Relaxed structures from a DFT study of HCl adsorbed on Si-terminated CoSi2(111) precovered with 16.1 Si per nm²

They can include metastable forms and reference structures, such as a clean host or a free molecule. Learned potentials proposed many of the starting structures, and made any amorphous part.

A slab (ClCo36HSi90), relaxed in rev-vdW-DF2 with the first 54 atoms held:
128
Lattice="11.3475 0 0 -5.6737 9.8272 0 0 0 30" pbc="T T F"
Si 0 2.184 6
Si 3.783 2.184 6
Si 7.565 2.184 6
Si -1.891 5.46 6
Si 1.891 5.46 6
Si 5.674 5.46 6
Si -3.782 8.735 6
Si 0 8.735 6
Si 3.783 8.735 6
Co 1.891 1.092 6.772
Co 5.674 1.092 6.772
Co 9.456 1.092 6.772
Co 0 4.368 6.772
Co 3.783 4.368 6.772
Co 7.565 4.368 6.772
Co -1.891 7.643 6.772
Co 1.891 7.643 6.772
Co 5.674 7.643 6.772
Si 0 0 7.544
Si 3.783 0 7.544
Si 7.565 0 7.544
Si -1.891 3.276 7.544
Si 1.891 3.276 7.544
Si 5.674 3.276 7.544
Si -3.783 6.552 7.544
Si 0 6.552 7.544
Si 3.783 6.552 7.544
Si 1.891 1.092 9.088
Si 5.674 1.092 9.088
Si 9.456 1.092 9.088
Si 0 4.368 9.088
Si 3.783 4.368 9.088
Si 7.565 4.368 9.088
Si -1.891 7.643 9.088
Si 1.891 7.643 9.088
Si 5.674 7.643 9.088
Co 0 0 9.861
Co 3.783 0 9.861
Co 7.565 0 9.861
Co -1.891 3.276 9.861
Co 1.891 3.276 9.861
Co 5.674 3.276 9.861
Co -3.783 6.552 9.861
Co 0 6.552 9.861
Co 3.783 6.552 9.861
Si 0 2.184 10.633
Si 3.783 2.184 10.633
Si 7.565 2.184 10.633
Si -1.891 5.46 10.633
Si 1.891 5.46 10.633
Si 5.674 5.46 10.633
Si -3.782 8.735 10.633
Si 0 8.735 10.633
Si 3.783 8.735 10.633
Si -1.856 3.256 12.184
Si 1.926 3.256 12.184
Si 5.709 3.256 12.184
Si -3.747 6.531 12.184
Si 0.035 6.531 12.184
Si 3.817 6.532 12.183
Si -5.639 9.807 12.185
Si -1.856 9.806 12.184
Si 1.926 9.807 12.183
Co 0.029 2.167 12.947
Co 3.811 2.167 12.946
Co 7.594 2.168 12.948
Co -1.862 5.443 12.947
Co 1.92 5.443 12.948
Co 5.703 5.443 12.948
Co -3.753 8.719 12.947
Co 0.03 8.718 12.948
Co 3.812 8.719 12.949
Si 1.914 1.079 13.71
Si 5.696 1.079 13.708
Si 9.478 1.079 13.71
Si 0.022 4.355 13.71
Si 3.805 4.355 13.708
Si 7.588 4.355 13.711
Si -1.868 7.63 13.71
Si 1.914 7.63 13.71
Si 5.696 7.63 13.71
Si 0.029 2.169 15.248
Si 3.81 2.166 15.248
Si -3.752 8.717 15.248
Si 7.593 2.168 15.251
Si -1.862 5.443 15.25
Si 1.921 5.443 15.251
Si 5.703 5.442 15.251
Si 0.03 8.719 15.251
Si 3.81 8.718 15.251
Co 5.698 1.077 16.046
Co 3.809 4.349 16.047
Co 1.916 1.075 16.053
Co 9.483 1.077 16.05
Co 0.027 4.352 16.05
Co 7.593 4.353 16.052
Co -1.864 7.628 16.05
Co 1.918 7.627 16.053
Co 5.702 7.628 16.05
Si -1.867 3.263 16.78
Si 1.915 3.263 16.777
Si 5.698 3.263 16.776
Si -3.758 6.538 16.78
Si 0.024 6.537 16.779
Si 3.807 6.536 16.778
Si -5.652 9.813 16.762
Si -1.867 9.813 16.777
Si 1.913 9.815 16.777
Si 1.936 1.084 18.376
Si 5.706 1.08 18.371
Si 9.49 1.079 18.373
Si 0.034 4.353 18.375
Si 3.817 4.353 18.371
Si 7.599 4.353 18.378
Si -1.858 7.629 18.375
Si 1.925 7.629 18.38
Si 5.709 7.627 18.373
Si -1.856 3.263 19.414
Si 1.927 3.267 19.414
Si 5.706 3.262 19.411
Si -3.748 6.539 19.414
Si 0.032 6.537 19.412
Si 3.817 6.536 19.405
Si -5.627 9.82 19.392
Si -1.852 9.813 19.414
Si 1.922 9.816 19.402
H 4.771 9.338 21.529
Cl 3.967 8.926 22.492

A slab (ClCo36HSi90), relaxed in rev-vdW-DF2 with the first 54 atoms held:
128
Lattice="11.3475 0 0 -5.6737 9.8272 0 0 0 30" pbc="T T F"
Si 0 2.184 6
Si 3.783 2.184 6
Si 7.565 2.184 6
Si -1.891 5.46 6
Si 1.891 5.46 6
Si 5.674 5.46 6
Si -3.782 8.735 6
Si 0 8.735 6
Si 3.783 8.735 6
Co 1.891 1.092 6.772
Co 5.674 1.092 6.772
Co 9.456 1.092 6.772
Co 0 4.368 6.772
Co 3.783 4.368 6.772
Co 7.565 4.368 6.772
Co -1.891 7.643 6.772
Co 1.891 7.643 6.772
Co 5.674 7.643 6.772
Si 0 0 7.544
Si 3.783 0 7.544
Si 7.565 0 7.544
Si -1.891 3.276 7.544
Si 1.891 3.276 7.544
Si 5.674 3.276 7.544
Si -3.783 6.552 7.544
Si 0 6.552 7.544
Si 3.783 6.552 7.544
Si 1.891 1.092 9.088
Si 5.674 1.092 9.088
Si 9.456 1.092 9.088
Si 0 4.368 9.088
Si 3.783 4.368 9.088
Si 7.565 4.368 9.088
Si -1.891 7.643 9.088
Si 1.891 7.643 9.088
Si 5.674 7.643 9.088
Co 0 0 9.861
Co 3.783 0 9.861
Co 7.565 0 9.861
Co -1.891 3.276 9.861
Co 1.891 3.276 9.861
Co 5.674 3.276 9.861
Co -3.783 6.552 9.861
Co 0 6.552 9.861
Co 3.783 6.552 9.861
Si 0 2.184 10.633
Si 3.783 2.184 10.633
Si 7.565 2.184 10.633
Si -1.891 5.46 10.633
Si 1.891 5.46 10.633
Si 5.674 5.46 10.633
Si -3.782 8.735 10.633
Si 0 8.735 10.633
Si 3.783 8.735 10.633
Si -1.855 3.255 12.184
Si 1.926 3.255 12.184
Si 5.708 3.255 12.184
Si -3.747 6.532 12.185
Si 0.035 6.531 12.184
Si 3.817 6.531 12.184
Si -5.639 9.807 12.183
Si -1.857 9.807 12.183
Si 1.926 9.807 12.184
Co 0.03 2.167 12.948
Co 3.811 2.167 12.948
Co 7.594 2.168 12.946
Co -1.862 5.442 12.947
Co 1.921 5.442 12.947
Co 5.703 5.442 12.947
Co -3.753 8.718 12.949
Co 0.029 8.718 12.948
Co 3.811 8.718 12.948
Si 1.914 1.079 13.71
Si 5.697 1.079 13.708
Si 9.478 1.079 13.708
Si 0.023 4.354 13.709
Si 3.805 4.354 13.709
Si 7.588 4.355 13.71
Si -1.868 7.63 13.71
Si 1.914 7.63 13.711
Si 5.696 7.63 13.71
Si 7.594 2.169 15.248
Si -1.86 5.442 15.248
Si 5.701 5.442 15.248
Si 0.03 2.166 15.251
Si 3.811 2.166 15.251
Si 1.921 5.442 15.25
Si -3.753 8.72 15.251
Si 0.03 8.719 15.251
Si 3.811 8.719 15.251
Co 5.703 1.078 16.047
Co 9.481 1.078 16.047
Co 0.027 4.352 16.05
Co 5.7 7.627 16.05
Co 1.918 1.076 16.053
Co 3.81 4.352 16.05
Co 7.592 4.355 16.053
Co -1.864 7.627 16.05
Co 1.918 7.627 16.052
Si -1.867 3.262 16.777
Si 1.915 3.262 16.779
Si 5.697 3.262 16.777
Si -3.759 6.54 16.761
Si 0.024 6.537 16.779
Si 3.806 6.537 16.779
Si -5.652 9.814 16.777
Si -1.865 9.814 16.778
Si 1.915 9.813 16.776
Si 1.921 1.071 18.379
Si 5.704 1.07 18.371
Si 9.483 1.071 18.371
Si 0.029 4.346 18.375
Si 3.812 4.346 18.375
Si 7.594 4.334 18.375
Si -1.86 7.622 18.373
Si 1.921 7.622 18.377
Si 5.701 7.622 18.373
Si 5.699 3.25 19.413
Si -1.86 3.25 19.413
Si 1.92 3.255 19.412
Si -3.754 6.516 19.392
Si 0.028 6.529 19.413
Si 3.811 6.528 19.414
Si -5.649 9.807 19.403
Si -1.86 9.806 19.405
Si 1.919 9.806 19.411
H -3.771 7.575 21.541
Cl -3.78 8.467 22.513

A slab (ClCo36HSi90), relaxed in rev-vdW-DF2 with the first 54 atoms held:
128
Lattice="11.3475 0 0 -5.6737 9.8272 0 0 0 30" pbc="T T F"
Si 0 2.184 6
Si 3.783 2.184 6
Si 7.565 2.184 6
Si -1.891 5.46 6
Si 1.891 5.46 6
Si 5.674 5.46 6
Si -3.782 8.735 6
Si 0 8.735 6
Si 3.783 8.735 6
Co 1.891 1.092 6.772
Co 5.674 1.092 6.772
Co 9.456 1.092 6.772
Co 0 4.368 6.772
Co 3.783 4.368 6.772
Co 7.565 4.368 6.772
Co -1.891 7.643 6.772
Co 1.891 7.643 6.772
Co 5.674 7.643 6.772
Si 0 0 7.544
Si 3.783 0 7.544
Si 7.565 0 7.544
Si -1.891 3.276 7.544
Si 1.891 3.276 7.544
Si 5.674 3.276 7.544
Si -3.783 6.552 7.544
Si 0 6.552 7.544
Si 3.783 6.552 7.544
Si 1.891 1.092 9.088
Si 5.674 1.092 9.088
Si 9.456 1.092 9.088
Si 0 4.368 9.088
Si 3.783 4.368 9.088
Si 7.565 4.368 9.088
Si -1.891 7.643 9.088
Si 1.891 7.643 9.088
Si 5.674 7.643 9.088
Co 0 0 9.861
Co 3.783 0 9.861
Co 7.565 0 9.861
Co -1.891 3.276 9.861
Co 1.891 3.276 9.861
Co 5.674 3.276 9.861
Co -3.783 6.552 9.861
Co 0 6.552 9.861
Co 3.783 6.552 9.861
Si 0 2.184 10.633
Si 3.783 2.184 10.633
Si 7.565 2.184 10.633
Si -1.891 5.46 10.633
Si 1.891 5.46 10.633
Si 5.674 5.46 10.633
Si -3.782 8.735 10.633
Si 0 8.735 10.633
Si 3.783 8.735 10.633
Si -1.856 3.256 12.183
Si 1.926 3.256 12.184
Si 5.709 3.256 12.183
Si -3.747 6.531 12.184
Si 0.034 6.531 12.184
Si 3.818 6.531 12.184
Si -5.638 9.807 12.184
Si -1.856 9.807 12.184
Si 1.927 9.807 12.185
Co 0.029 2.167 12.948
Co 3.811 2.167 12.948
Co 7.594 2.167 12.948
Co -1.862 5.443 12.948
Co 1.921 5.444 12.946
Co 5.704 5.443 12.948
Co -3.753 8.719 12.947
Co 0.029 8.718 12.947
Co 3.812 8.718 12.947
Si 1.914 1.079 13.711
Si 5.696 1.079 13.71
Si 9.479 1.079 13.71
Si 0.023 4.355 13.708
Si 3.805 4.355 13.708
Si 7.588 4.355 13.71
Si -1.869 7.63 13.709
Si 1.914 7.631 13.71
Si 5.697 7.63 13.709
Si 1.921 5.445 15.248
Si 0.027 8.718 15.248
Si 3.814 8.718 15.248
Si 0.03 2.167 15.251
Si 3.811 2.168 15.251
Si 7.594 2.169 15.251
Si -1.862 5.442 15.251
Si 5.704 5.442 15.251
Si -3.753 8.718 15.25
Co 5.7 1.076 16.05
Co 0.03 4.354 16.047
Co 3.808 4.354 16.047
Co 1.919 1.076 16.052
Co 9.484 1.076 16.05
Co 7.592 4.352 16.052
Co -1.863 7.628 16.05
Co 1.919 7.631 16.053
Co 5.701 7.628 16.05
Si -1.865 3.263 16.777
Si 1.915 3.262 16.777
Si 5.696 3.263 16.778
Si -3.758 6.538 16.779
Si 0.024 6.538 16.777
Si 3.807 6.538 16.778
Si -5.649 9.813 16.78
Si -1.867 9.813 16.779
Si 1.915 9.816 16.762
Si 1.921 1.071 18.378
Si 5.702 1.071 18.373
Si 9.487 1.071 18.373
Si 0.031 4.347 18.371
Si 3.81 4.347 18.372
Si 7.594 4.347 18.379
Si -1.862 7.623 18.375
Si 1.921 7.611 18.375
Si 5.703 7.623 18.375
Si -1.86 3.256 19.404
Si 1.92 3.256 19.411
Si 5.699 3.256 19.404
Si -3.754 6.532 19.412
Si 0.026 6.527 19.413
Si 3.814 6.527 19.413
Si -5.646 9.806 19.414
Si -1.862 9.806 19.413
Si 1.92 9.793 19.393
H 7.606 1.028 21.544
Cl 7.617 1.918 22.518

A slab (ClCo36HSi90), relaxed in rev-vdW-DF2 with the first 54 atoms held:
128
Lattice="11.3475 0 0 -5.6737 9.8272 0 0 0 30" pbc="T T F"
Si 0 2.184 6
Si 3.783 2.184 6
Si 7.565 2.184 6
Si -1.891 5.46 6
Si 1.891 5.46 6
Si 5.674 5.46 6
Si -3.782 8.735 6
Si 0 8.735 6
Si 3.783 8.735 6
Co 1.891 1.092 6.772
Co 5.674 1.092 6.772
Co 9.456 1.092 6.772
Co 0 4.368 6.772
Co 3.783 4.368 6.772
Co 7.565 4.368 6.772
Co -1.891 7.643 6.772
Co 1.891 7.643 6.772
Co 5.674 7.643 6.772
Si 0 0 7.544
Si 3.783 0 7.544
Si 7.565 0 7.544
Si -1.891 3.276 7.544
Si 1.891 3.276 7.544
Si 5.674 3.276 7.544
Si -3.783 6.552 7.544
Si 0 6.552 7.544
Si 3.783 6.552 7.544
Si 1.891 1.092 9.088
Si 5.674 1.092 9.088
Si 9.456 1.092 9.088
Si 0 4.368 9.088
Si 3.783 4.368 9.088
Si 7.565 4.368 9.088
Si -1.891 7.643 9.088
Si 1.891 7.643 9.088
Si 5.674 7.643 9.088
Co 0 0 9.861
Co 3.783 0 9.861
Co 7.565 0 9.861
Co -1.891 3.276 9.861
Co 1.891 3.276 9.861
Co 5.674 3.276 9.861
Co -3.783 6.552 9.861
Co 0 6.552 9.861
Co 3.783 6.552 9.861
Si 0 2.184 10.633
Si 3.783 2.184 10.633
Si 7.565 2.184 10.633
Si -1.891 5.46 10.633
Si 1.891 5.46 10.633
Si 5.674 5.46 10.633
Si -3.782 8.735 10.633
Si 0 8.735 10.633
Si 3.783 8.735 10.633
Si -1.856 3.255 12.184
Si 1.926 3.255 12.183
Si 5.708 3.255 12.183
Si -3.747 6.531 12.184
Si 0.035 6.531 12.184
Si 3.818 6.531 12.185
Si -5.638 9.807 12.184
Si -1.856 9.807 12.184
Si 1.926 9.807 12.184
Co 0.029 2.167 12.948
Co 3.812 2.167 12.949
Co 7.594 2.167 12.948
Co -1.862 5.443 12.947
Co 1.921 5.443 12.947
Co 5.703 5.443 12.947
Co -3.753 8.718 12.948
Co 0.029 8.718 12.948
Co 3.812 8.718 12.947
Si 1.914 1.079 13.71
Si 5.696 1.079 13.71
Si 9.479 1.079 13.709
Si 0.023 4.355 13.708
Si 3.805 4.354 13.709
Si 7.588 4.354 13.708
Si -1.869 7.63 13.71
Si 1.914 7.63 13.71
Si 5.696 7.63 13.711
Si -1.862 5.443 15.249
Si 1.919 5.441 15.249
Si 5.704 5.441 15.249
Si 3.812 8.72 15.248
Si 0.029 2.167 15.251
Si 3.812 2.165 15.252
Si 7.594 2.167 15.251
Si -3.754 8.717 15.25
Si 0.029 8.718 15.25
Co 1.918 1.074 16.049
Co 5.702 1.074 16.05
Co 9.483 1.076 16.05
Co 0.026 4.353 16.048
Co 7.593 4.353 16.048
Co 3.81 4.351 16.05
Co -1.864 7.627 16.051
Co 1.92 7.627 16.052
Co 5.699 7.626 16.052
Si -1.867 3.262 16.776
Si 1.914 3.261 16.777
Si 5.699 3.261 16.778
Si -3.759 6.538 16.779
Si 0.024 6.538 16.778
Si 3.806 6.535 16.764
Si -5.651 9.813 16.779
Si -1.867 9.813 16.779
Si 1.916 9.814 16.779
Si 1.922 1.079 18.375
Si 5.702 1.079 18.375
Si 9.486 1.079 18.375
Si 0.029 4.356 18.373
Si 3.813 4.356 18.372
Si 7.595 4.355 18.373
Si -1.862 7.63 18.376
Si 1.915 7.634 18.374
Si 5.709 7.634 18.376
Si -1.862 3.264 19.409
Si 1.92 3.266 19.404
Si 5.703 3.265 19.407
Si -3.752 6.538 19.414
Si 0.028 6.538 19.413
Si 3.812 6.551 19.396
Si -5.644 9.819 19.413
Si -1.863 9.815 19.412
Si 1.919 9.818 19.413
H 3.754 5.52 21.585
Cl 3.706 4.672 22.593

A slab (ClCo36HSi90), relaxed in rev-vdW-DF2 with the first 54 atoms held:
128
Lattice="11.3475 0 0 -5.6737 9.8272 0 0 0 30" pbc="T T F"
Si 0 2.184 6
Si 3.783 2.184 6
Si 7.565 2.184 6
Si -1.891 5.46 6
Si 1.891 5.46 6
Si 5.674 5.46 6
Si -3.782 8.735 6
Si 0 8.735 6
Si 3.783 8.735 6
Co 1.891 1.092 6.772
Co 5.674 1.092 6.772
Co 9.456 1.092 6.772
Co 0 4.368 6.772
Co 3.783 4.368 6.772
Co 7.565 4.368 6.772
Co -1.891 7.643 6.772
Co 1.891 7.643 6.772
Co 5.674 7.643 6.772
Si 0 0 7.544
Si 3.783 0 7.544
Si 7.565 0 7.544
Si -1.891 3.276 7.544
Si 1.891 3.276 7.544
Si 5.674 3.276 7.544
Si -3.783 6.552 7.544
Si 0 6.552 7.544
Si 3.783 6.552 7.544
Si 1.891 1.092 9.088
Si 5.674 1.092 9.088
Si 9.456 1.092 9.088
Si 0 4.368 9.088
Si 3.783 4.368 9.088
Si 7.565 4.368 9.088
Si -1.891 7.643 9.088
Si 1.891 7.643 9.088
Si 5.674 7.643 9.088
Co 0 0 9.861
Co 3.783 0 9.861
Co 7.565 0 9.861
Co -1.891 3.276 9.861
Co 1.891 3.276 9.861
Co 5.674 3.276 9.861
Co -3.783 6.552 9.861
Co 0 6.552 9.861
Co 3.783 6.552 9.861
Si 0 2.184 10.633
Si 3.783 2.184 10.633
Si 7.565 2.184 10.633
Si -1.891 5.46 10.633
Si 1.891 5.46 10.633
Si 5.674 5.46 10.633
Si -3.782 8.735 10.633
Si 0 8.735 10.633
Si 3.783 8.735 10.633
Si -1.856 3.255 12.184
Si 1.926 3.255 12.184
Si 5.709 3.256 12.185
Si -3.748 6.531 12.183
Si 0.035 6.531 12.184
Si 3.818 6.531 12.183
Si -5.638 9.807 12.184
Si -1.857 9.807 12.184
Si 1.927 9.806 12.184
Co 0.03 2.167 12.947
Co 3.812 2.167 12.947
Co 7.595 2.166 12.947
Co -1.862 5.442 12.948
Co 1.92 5.442 12.948
Co 5.703 5.442 12.949
Co -3.753 8.718 12.948
Co 0.03 8.719 12.946
Co 3.813 8.718 12.948
Si 1.914 1.078 13.71
Si 5.697 1.079 13.71
Si 9.479 1.078 13.709
Si 0.023 4.354 13.711
Si 3.805 4.355 13.71
Si 7.588 4.355 13.71
Si -1.868 7.63 13.708
Si 1.914 7.63 13.708
Si 5.696 7.63 13.71
Si 3.81 2.166 15.248
Si 7.597 2.166 15.248
Si 0.03 8.72 15.248
Si 0.03 2.166 15.25
Si -1.861 5.443 15.251
Si 1.92 5.443 15.251
Si 5.703 5.444 15.251
Si -3.753 8.718 15.251
Si 3.813 8.718 15.251
Co -1.861 7.629 16.046
Co 1.917 7.629 16.047
Co 1.919 1.076 16.05
Co 5.702 1.079 16.053
Co 9.484 1.076 16.05
Co 0.028 4.351 16.052
Co 3.809 4.351 16.05
Co 7.593 4.351 16.05
Co 5.701 7.628 16.052
Si -1.867 3.261 16.779
Si 1.915 3.261 16.78
Si 5.698 3.264 16.762
Si -3.756 6.538 16.777
Si 0.024 6.537 16.776
Si 3.805 6.538 16.777
Si -5.649 9.813 16.779
Si -1.867 9.813 16.777
Si 1.916 9.813 16.777
Si 1.921 1.07 18.375
Si 5.703 1.058 18.376
Si 9.486 1.07 18.375
Si 0.03 4.345 18.377
Si 3.81 4.346 18.374
Si 7.596 4.345 18.374
Si -1.86 7.621 18.371
Si 1.919 7.622 18.371
Si 5.703 7.622 18.38
Si 5.703 3.24 19.393
Si -1.863 3.252 19.414
Si 1.92 3.252 19.414
Si -3.751 6.53 19.403
Si 0.028 6.53 19.411
Si 3.808 6.53 19.403
Si -5.645 9.806 19.412
Si -1.865 9.801 19.413
Si 1.923 9.801 19.414
H 5.704 4.315 21.534
Cl 5.712 5.22 22.495
